Relaxed structures from a DFT study of Ti at the Σ11 (332)[1-10] symmetric tilt grain boundary in bcc Mo

They can include metastable forms and reference structures, such as a clean host or a free molecule. Learned potentials proposed many of the starting structures, and made any amorphous part.

A periodic cell (Mo151Ti), relaxed in r2SCAN with the first 24 atoms held:
152
Lattice="8.9117 5.225 0 -8.9117 5.225 0 0 0 25.9668" pbc="T T T"
Mo 0 1.098 0.653
Mo -4.456 6.323 0.653
Mo 0 6.323 0.653
Mo 4.456 6.323 0.653
Mo -6.684 4.911 0.96
Mo -2.228 4.911 0.96
Mo 2.228 4.911 0.96
Mo 6.684 4.911 0.96
Mo -4.456 3.46 1.868
Mo 0 3.46 1.868
Mo 4.456 3.46 1.868
Mo 0 8.685 1.868
Mo 0 0.848 24.099
Mo -4.456 6.073 24.099
Mo 0 6.073 24.099
Mo 4.456 6.073 24.099
Mo -2.228 2.299 25.007
Mo 2.228 2.299 25.007
Mo -2.228 7.524 25.007
Mo 2.228 7.524 25.007
Mo -4.456 3.711 25.314
Mo 0 3.711 25.314
Mo 4.456 3.711 25.314
Mo 0 8.936 25.314
Mo -2.228 7.254 2.45
Mo -2.228 2.03 2.455
Mo 2.227 2.03 2.45
Mo 2.228 7.255 2.455
Mo 4.456 5.812 3.148
Mo 0.001 0.588 3.15
Mo -4.456 5.811 3.15
Mo 0 5.812 3.15
Mo -6.684 4.403 3.784
Mo -2.227 4.403 3.784
Mo 2.229 4.403 3.785
Mo 6.684 4.403 3.785
Mo -4.455 2.97 4.495
Mo 0 2.971 4.493
Mo 4.456 2.971 4.488
Mo -0.001 8.196 4.492
Mo -2.226 1.549 5.141
Mo 2.233 1.55 5.147
Mo -2.228 6.774 5.146
Mo 2.231 6.774 5.142
Mo 0.002 0.119 5.82
Mo -4.454 5.344 5.82
Mo 0.003 5.344 5.821
Mo 4.457 5.34 5.822
Mo -6.682 3.919 6.491
Mo -2.224 3.919 6.492
Mo 2.232 3.916 6.491
Mo -2.227 9.142 6.492
Mo 0.004 2.493 7.165
Mo -4.451 7.715 7.178
Mo 0.004 7.717 7.164
Mo 4.461 7.718 7.169
Mo -6.682 6.287 7.841
Mo -2.223 6.286 7.841
Mo 2.235 6.292 7.842
Mo 6.684 6.291 7.841
Mo -4.451 4.865 8.487
Mo 0.007 4.864 8.491
Mo 4.461 4.862 8.492
Mo 0.005 10.088 8.491
Mo -2.214 3.436 9.199
Mo 2.232 3.437 9.197
Mo -2.22 8.662 9.197
Mo 2.225 8.661 9.198
Mo 0 2.017 9.833
Mo -4.45 7.246 9.828
Mo 0.01 7.242 9.832
Mo 4.462 7.259 9.84
Mo -6.673 5.813 10.542
Mo -2.225 5.813 10.542
Mo 2.235 5.812 10.525
Mo 6.69 5.811 10.524
Mo -4.451 4.369 11.096
Mo 0.019 4.373 11.115
Mo 4.463 4.368 11.125
Mo -0.005 9.598 11.115
Mo -2.22 2.926 12.035
Mo 2.204 2.948 12.003
Mo 2.228 8.15 12.033
Mo -2.196 8.173 12.003
Mo -0.003 1.512 12.335
Ti -4.451 6.71 12.341
Mo 0.011 6.737 12.335
Mo 4.461 6.729 12.33
Mo -4.457 4.136 13.623
Mo -0.009 4.126 13.638
Mo 4.453 4.121 13.632
Mo 0.006 9.352 13.639
Mo -6.698 5.539 13.942
Mo -2.213 5.541 13.944
Mo 2.232 5.537 13.941
Mo 6.68 5.537 13.941
Mo 4.454 7.002 14.845
Mo -0.009 1.762 14.854
Mo -4.457 6.995 14.86
Mo 0.005 6.988 14.854
Mo -2.229 3.188 15.444
Mo 2.221 3.192 15.425
Mo -2.223 8.418 15.425
Mo 2.228 8.413 15.444
Mo -4.456 4.64 16.126
Mo 0.001 4.637 16.133
Mo 4.456 4.643 16.129
Mo -0.001 9.863 16.133
Mo -6.69 6.047 16.768
Mo -2.226 6.046 16.768
Mo 2.229 6.048 16.766
Mo 6.679 6.048 16.767
Mo 0.001 2.254 17.477
Mo -4.456 7.477 17.457
Mo -0.001 7.478 17.477
Mo 4.456 7.479 17.474
Mo -2.23 3.678 18.125
Mo 2.228 3.674 18.124
Mo -2.23 8.899 18.123
Mo 2.228 8.903 18.125
Mo -4.457 5.106 18.801
Mo 0.001 5.106 18.803
Mo 4.455 5.1 18.798
Mo -0.001 10.331 18.803
Mo 2.23 1.308 19.472
Mo -2.232 6.533 19.472
Mo 2.228 6.53 19.474
Mo 6.682 6.53 19.474
Mo -4.456 2.731 20.147
Mo -0.001 2.732 20.148
Mo -0.001 7.957 20.148
Mo 4.455 2.732 20.152
Mo -6.684 4.161 20.825
Mo -2.228 4.161 20.825
Mo 2.228 4.161 20.824
Mo 6.683 4.161 20.824
Mo -0.001 0.36 21.473
Mo -4.457 5.583 21.472
Mo -0.002 5.585 21.473
Mo 4.454 5.585 21.475
Mo -2.228 1.79 22.181
Mo 2.228 1.79 22.183
Mo -2.227 7.015 22.183
Mo 2.229 7.015 22.182
Mo -4.457 3.199 22.818
Mo -0.001 3.199 22.818
Mo 4.455 3.199 22.817
Mo -0.001 8.424 22.818
Mo -6.685 4.644 23.511
Mo -2.228 4.645 23.512
Mo 2.227 4.645 23.513
Mo 6.683 4.645 23.513

A slab (Mo151Ti), relaxed in r2SCAN with the first 24 atoms held:
152
Lattice="8.9117 5.225 0 -8.9117 5.225 0 0 0 37.54" pbc="T T F"
Mo -0.002 0.821 16.909
Mo -4.458 6.046 16.909
Mo -0.002 6.046 16.909
Mo 4.454 6.046 16.909
Mo -2.23 2.281 17.808
Mo 2.226 2.281 17.808
Mo -2.23 7.506 17.808
Mo 2.226 7.506 17.808
Mo -4.458 3.699 18.123
Mo -0.002 3.699 18.123
Mo 4.454 3.699 18.123
Mo -0.002 8.924 18.123
Mo -0.002 1.111 19.419
Mo -4.458 6.336 19.419
Mo -0.002 6.336 19.419
Mo 4.454 6.336 19.419
Mo -6.686 4.928 19.713
Mo -2.23 4.928 19.713
Mo 2.226 4.928 19.713
Mo 6.682 4.928 19.713
Mo -4.458 3.476 20.641
Mo -0.002 3.476 20.641
Mo 4.454 3.476 20.641
Mo -0.002 8.701 20.641
Mo -4.458 4.199 6.487
Mo -0.002 4.199 6.487
Mo 4.453 4.199 6.487
Mo -0.002 9.424 6.487
Mo -6.687 5.54 7.046
Mo -2.231 5.54 7.046
Mo 2.225 5.54 7.046
Mo 6.681 5.541 7.046
Mo -0.002 1.807 7.62
Mo -4.458 7.032 7.62
Mo -0.002 7.032 7.62
Mo 4.454 7.032 7.62
Mo -2.228 3.155 8.18
Mo 2.228 3.155 8.18
Mo -2.228 8.38 8.18
Mo 2.228 8.38 8.18
Mo -4.457 4.622 8.91
Mo -0.001 4.622 8.91
Mo 4.455 4.622 8.91
Mo -0.001 9.847 8.91
Mo -6.685 6.01 9.569
Mo -2.229 6.01 9.569
Mo 2.226 6.01 9.569
Mo 6.682 6.01 9.569
Mo 0 2.244 10.252
Mo -4.456 7.469 10.252
Mo 0 7.469 10.252
Mo 4.456 7.469 10.252
Mo -2.231 3.654 10.927
Mo 2.225 3.654 10.927
Mo -2.231 8.879 10.927
Mo 2.225 8.879 10.927
Mo -4.457 5.084 11.63
Mo -0.001 5.084 11.63
Mo 4.455 5.084 11.63
Mo -0.001 10.309 11.63
Mo -6.686 6.516 12.287
Mo -2.231 6.516 12.287
Mo 2.226 6.516 12.287
Mo 6.681 6.516 12.287
Mo -4.459 2.72 12.956
Mo -0.003 2.72 12.956
Mo 4.453 2.72 12.956
Mo -0.003 7.945 12.956
Mo -6.686 4.139 13.64
Mo -2.23 4.139 13.64
Mo 2.226 4.139 13.64
Mo 6.682 4.139 13.64
Mo -0.003 0.335 14.276
Mo -4.459 5.561 14.276
Mo -0.003 5.56 14.275
Mo 4.453 5.561 14.276
Mo -2.23 1.766 14.979
Mo 2.225 1.766 14.979
Mo -2.23 6.991 14.979
Mo 2.225 6.991 14.979
Mo -4.459 3.173 15.62
Mo -0.003 3.174 15.62
Mo 4.453 3.174 15.62
Mo -0.003 8.399 15.62
Mo -6.687 4.621 16.31
Mo -2.231 4.621 16.31
Mo 2.225 4.621 16.31
Mo 6.681 4.621 16.31
Mo -2.231 2.045 21.228
Mo 2.223 2.045 21.223
Mo -2.23 7.27 21.222
Mo 2.225 7.27 21.228
Mo -0.001 0.599 21.922
Mo -4.46 5.822 21.921
Mo -0.006 5.824 21.922
Mo 4.452 5.823 21.918
Mo -6.687 4.415 22.561
Mo -2.231 4.415 22.56
Mo 2.226 4.414 22.561
Mo 6.681 4.414 22.562
Mo -4.459 2.982 23.266
Mo -0.004 2.984 23.263
Mo 4.453 2.985 23.258
Mo -0.004 8.209 23.263
Mo -2.232 1.562 23.897
Mo 2.232 1.565 23.906
Mo -2.236 6.789 23.905
Mo 2.226 6.787 23.898
Mo -0.003 0.144 24.582
Mo -4.46 5.369 24.586
Mo -0.002 5.369 24.583
Mo 4.452 5.362 24.59
Mo -6.689 3.939 25.25
Mo -2.228 3.94 25.251
Mo 2.225 3.936 25.251
Mo 6.679 3.936 25.253
Mo -0.001 2.506 25.907
Mo -4.457 7.731 25.938
Mo -0.004 7.731 25.906
Mo 4.455 7.736 25.913
Mo -6.691 6.3 26.611
Mo -2.227 6.3 26.611
Mo 2.227 6.306 26.613
Mo 6.679 6.306 26.611
Mo -4.458 4.892 27.275
Mo 0.003 4.888 27.288
Mo 4.454 4.891 27.283
Mo -0.004 10.113 27.289
Mo -2.218 3.433 27.968
Mo 2.224 3.436 27.97
Mo -2.227 8.662 27.97
Mo 2.214 8.657 27.967
Mo -0.004 2.032 28.624
Mo -4.456 7.269 28.615
Mo -0.001 7.257 28.624
Mo 4.454 7.276 28.633
Mo -6.655 5.827 29.366
Mo -2.26 5.827 29.364
Mo 2.237 5.823 29.357
Mo 6.672 5.823 29.354
Mo -4.46 4.425 29.885
Mo 4.454 4.42 29.924
Mo 0.014 4.45 29.915
Mo -0.02 9.675 29.914
Mo -2.213 2.972 30.499
Mo 2.198 2.992 30.488
Mo -2.205 8.22 30.488
Mo 2.206 8.198 30.498
Mo -0.012 1.603 31.044
Mo 0 6.83 31.043
Mo 4.453 6.851 31.048
Ti -4.458 6.799 31.14

A slab (Mo151Ti), relaxed in r2SCAN with the first 24 atoms held:
152
Lattice="8.9117 5.225 0 -8.9117 5.225 0 0 0 37.54" pbc="T T F"
Mo -0.002 0.821 16.909
Mo -4.458 6.046 16.909
Mo -0.002 6.046 16.909
Mo 4.454 6.046 16.909
Mo -2.23 2.281 17.808
Mo 2.226 2.281 17.808
Mo -2.23 7.506 17.808
Mo 2.226 7.506 17.808
Mo -4.458 3.699 18.123
Mo -0.002 3.699 18.123
Mo 4.454 3.699 18.123
Mo -0.002 8.924 18.123
Mo -0.002 1.111 19.419
Mo -4.458 6.336 19.419
Mo -0.002 6.336 19.419
Mo 4.454 6.336 19.419
Mo -6.686 4.928 19.713
Mo -2.23 4.928 19.713
Mo 2.226 4.928 19.713
Mo 6.682 4.928 19.713
Mo -4.458 3.476 20.641
Mo -0.002 3.476 20.641
Mo 4.454 3.476 20.641
Mo -0.002 8.701 20.641
Mo -4.458 4.199 6.487
Mo -0.002 4.199 6.487
Mo 4.454 4.199 6.487
Mo -0.002 9.424 6.487
Mo -6.687 5.541 7.046
Mo -2.231 5.541 7.046
Mo 2.225 5.541 7.046
Mo 6.681 5.541 7.046
Mo -0.002 1.807 7.62
Mo -4.458 7.032 7.62
Mo -0.002 7.032 7.62
Mo 4.454 7.032 7.62
Mo -2.228 3.155 8.18
Mo 2.228 3.155 8.18
Mo -2.228 8.38 8.18
Mo 2.228 8.38 8.18
Mo -4.457 4.622 8.91
Mo -0.001 4.622 8.91
Mo 4.455 4.622 8.91
Mo -0.001 9.847 8.91
Mo -6.685 6.01 9.569
Mo -2.229 6.01 9.569
Mo 2.227 6.01 9.569
Mo 6.682 6.01 9.569
Mo 0 2.244 10.252
Mo -4.456 7.469 10.251
Mo 0 7.469 10.251
Mo 4.456 7.469 10.252
Mo -2.231 3.654 10.927
Mo 2.225 3.654 10.927
Mo -2.231 8.879 10.927
Mo 2.225 8.879 10.927
Mo -4.457 5.084 11.63
Mo -0.001 5.084 11.63
Mo 4.455 5.084 11.63
Mo -0.001 10.309 11.63
Mo -6.686 6.516 12.287
Mo -2.231 6.516 12.287
Mo 2.225 6.516 12.287
Mo 6.681 6.516 12.287
Mo -4.459 2.72 12.956
Mo -0.003 2.72 12.956
Mo 4.453 2.72 12.956
Mo -0.003 7.945 12.956
Mo -6.686 4.139 13.64
Mo -2.23 4.139 13.64
Mo 2.226 4.139 13.64
Mo 6.682 4.139 13.64
Mo -0.003 0.335 14.276
Mo -4.459 5.56 14.276
Mo -0.003 5.56 14.276
Mo 4.453 5.56 14.276
Mo -2.23 1.766 14.979
Mo 2.225 1.766 14.979
Mo -2.23 6.99 14.979
Mo 2.226 6.99 14.979
Mo -4.459 3.173 15.62
Mo -0.003 3.173 15.62
Mo 4.453 3.173 15.619
Mo -0.003 8.398 15.619
Mo -6.687 4.621 16.311
Mo -2.231 4.621 16.31
Mo 2.225 4.621 16.311
Mo 6.681 4.621 16.311
Mo -2.231 2.047 21.224
Mo 2.224 2.047 21.229
Mo -2.232 7.27 21.229
Mo 2.225 7.271 21.229
Mo -0.004 0.599 21.921
Mo -4.46 5.823 21.921
Mo -0.004 5.823 21.921
Mo 4.453 5.824 21.921
Mo -6.686 4.416 22.559
Mo -2.23 4.415 22.561
Mo 2.224 4.416 22.56
Mo 6.681 4.417 22.556
Mo -4.458 2.985 23.265
Mo -0.006 2.985 23.265
Mo 4.454 2.988 23.268
Mo -0.006 8.213 23.268
Mo -2.231 1.562 23.901
Mo 2.225 1.565 23.899
Mo -2.231 6.79 23.901
Mo 2.226 6.79 23.899
Mo -0.004 0.141 24.584
Mo -4.46 5.371 24.583
Mo -0.003 5.371 24.584
Mo 4.453 5.366 24.584
Mo -6.688 3.939 25.251
Mo -2.231 3.943 25.256
Mo 2.224 3.939 25.251
Mo 6.68 3.937 25.266
Mo -0.005 2.512 25.912
Mo -4.461 7.73 25.913
Mo 0.001 7.73 25.912
Mo 4.456 7.737 25.913
Mo -6.688 6.302 26.614
Mo -2.232 6.308 26.611
Mo 2.225 6.302 26.614
Mo 6.68 6.311 26.607
Mo -4.461 4.892 27.285
Mo 0.002 4.893 27.286
Mo 4.453 4.893 27.283
Mo -0.001 10.117 27.283
Mo 2.225 3.428 27.968
Mo -2.231 3.452 27.975
Mo -2.23 8.669 27.954
Mo 2.225 8.653 27.968
Mo -0.012 2.046 28.631
Mo -4.436 7.275 28.647
Mo -0.025 7.274 28.646
Mo 4.463 7.271 28.631
Mo -6.699 5.805 29.348
Mo 2.241 5.805 29.348
Mo 6.681 5.801 29.334
Mo -2.231 5.809 29.354
Mo 4.447 4.448 29.905
Mo -4.467 4.455 29.917
Mo 0.004 4.456 29.917
Mo 0.003 9.675 29.906
Mo -2.233 2.967 30.506
Mo 2.213 2.958 30.492
Mo 2.233 8.183 30.491
Ti -2.232 8.231 30.578
Mo -4.541 6.799 31.05
Mo 0.075 6.799 31.049
Mo -0.028 1.621 31.051
Mo 4.475 6.845 31.052

A slab (Mo151Ti), relaxed in r2SCAN with the first 24 atoms held:
152
Lattice="8.9117 5.225 0 -8.9117 5.225 0 0 0 37.54" pbc="T T F"
Mo -0.002 0.821 16.909
Mo -4.458 6.046 16.909
Mo -0.002 6.046 16.909
Mo 4.454 6.046 16.909
Mo -2.23 2.281 17.808
Mo 2.226 2.281 17.808
Mo -2.23 7.506 17.808
Mo 2.226 7.506 17.808
Mo -4.458 3.699 18.123
Mo -0.002 3.699 18.123
Mo 4.454 3.699 18.123
Mo -0.002 8.924 18.123
Mo -0.002 1.111 19.419
Mo -4.458 6.336 19.419
Mo -0.002 6.336 19.419
Mo 4.454 6.336 19.419
Mo -6.686 4.928 19.713
Mo -2.23 4.928 19.713
Mo 2.226 4.928 19.713
Mo 6.682 4.928 19.713
Mo -4.458 3.476 20.641
Mo -0.002 3.476 20.641
Mo 4.454 3.476 20.641
Mo -0.002 8.701 20.641
Mo -4.458 4.198 6.487
Mo -0.002 4.198 6.487
Mo 4.454 4.198 6.487
Mo -0.002 9.423 6.487
Mo -6.687 5.539 7.046
Mo -2.231 5.54 7.046
Mo 2.225 5.539 7.046
Mo 6.681 5.54 7.046
Mo -0.002 1.806 7.62
Mo -4.458 7.031 7.62
Mo -0.002 7.031 7.62
Mo 4.454 7.031 7.62
Mo -2.228 3.154 8.18
Mo 2.228 3.154 8.18
Mo -2.228 8.379 8.18
Mo 2.228 8.379 8.18
Mo -4.457 4.621 8.91
Mo -0.001 4.621 8.91
Mo 4.455 4.621 8.91
Mo -0.001 9.846 8.91
Mo -6.685 6.009 9.569
Mo -2.229 6.009 9.569
Mo 2.226 6.009 9.569
Mo 6.682 6.009 9.569
Mo 0 2.243 10.252
Mo -4.456 7.468 10.252
Mo 0 7.468 10.252
Mo 4.456 7.468 10.252
Mo -2.231 3.653 10.927
Mo 2.225 3.653 10.927
Mo -2.231 8.878 10.927
Mo 2.225 8.878 10.927
Mo -4.457 5.083 11.63
Mo -0.001 5.083 11.63
Mo 4.455 5.083 11.63
Mo -0.001 10.308 11.63
Mo -6.686 6.515 12.287
Mo -2.231 6.515 12.287
Mo 2.225 6.515 12.287
Mo 6.681 6.515 12.287
Mo -4.459 2.719 12.956
Mo -0.003 2.719 12.956
Mo 4.453 2.719 12.956
Mo -0.003 7.944 12.956
Mo -6.686 4.138 13.64
Mo -2.23 4.138 13.64
Mo 2.226 4.138 13.64
Mo 6.682 4.138 13.64
Mo -0.003 0.335 14.276
Mo -4.459 5.56 14.275
Mo -0.003 5.56 14.275
Mo 4.453 5.56 14.276
Mo -2.23 1.765 14.979
Mo 2.226 1.765 14.979
Mo -2.23 6.99 14.979
Mo 2.225 6.99 14.979
Mo -4.459 3.173 15.62
Mo -0.003 3.173 15.62
Mo 4.453 3.173 15.619
Mo -0.003 8.398 15.619
Mo -6.687 4.621 16.31
Mo -2.231 4.621 16.31
Mo 2.225 4.621 16.31
Mo 6.681 4.621 16.31
Mo -2.231 2.045 21.228
Mo 2.224 2.045 21.228
Mo -2.231 7.272 21.221
Mo 2.225 7.271 21.228
Mo -0.003 0.598 21.921
Mo -4.457 5.825 21.924
Mo -0.006 5.825 21.923
Mo 4.453 5.823 21.921
Mo -6.686 4.416 22.561
Mo -2.23 4.417 22.562
Mo 2.226 4.416 22.561
Mo 6.681 4.412 22.563
Mo -4.459 2.986 23.265
Mo -0.003 2.986 23.266
Mo 4.453 2.984 23.266
Mo -0.004 8.21 23.265
Mo -2.23 1.566 23.901
Mo 2.226 1.564 23.898
Mo -2.23 6.787 23.911
Mo 2.225 6.789 23.898
Mo -0.005 0.147 24.585
Mo -4.461 5.368 24.582
Mo 0.001 5.368 24.582
Mo 4.455 5.372 24.585
Mo -6.687 3.939 25.253
Mo -2.231 3.94 25.252
Mo 2.225 3.939 25.253
Mo 6.68 3.945 25.251
Mo 0.003 2.51 25.914
Mo -4.458 7.737 25.908
Mo 0 7.737 25.908
Mo 4.45 7.736 25.913
Mo -6.685 6.301 26.613
Mo -2.23 6.307 26.599
Mo 2.225 6.301 26.614
Mo 6.681 6.315 26.617
Mo -4.449 4.897 27.291
Mo -0.008 4.897 27.29
Mo 4.455 4.895 27.287
Mo -0.001 10.121 27.288
Mo -2.229 3.439 27.968
Mo 2.237 3.427 27.974
Mo -2.229 8.661 27.969
Mo 2.217 8.652 27.973
Mo 0.001 2.05 28.63
Mo -4.445 7.267 28.627
Mo -0.013 7.267 28.626
Mo 4.452 7.274 28.63
Mo -6.68 5.809 29.36
Ti -2.229 5.818 29.382
Mo 2.223 5.809 29.36
Mo 6.684 5.831 29.353
Mo -4.494 4.438 29.93
Mo 0.033 4.438 29.93
Mo 4.463 4.458 29.913
Mo -0.01 9.684 29.913
Mo -2.231 2.976 30.499
Mo 2.219 2.958 30.495
Mo 2.232 8.184 30.495
Mo -2.231 8.258 30.512
Mo -4.422 6.838 31.035
Mo -0.04 6.839 31.033
Mo -0.012 1.613 31.053
Mo 4.462 6.837 31.054
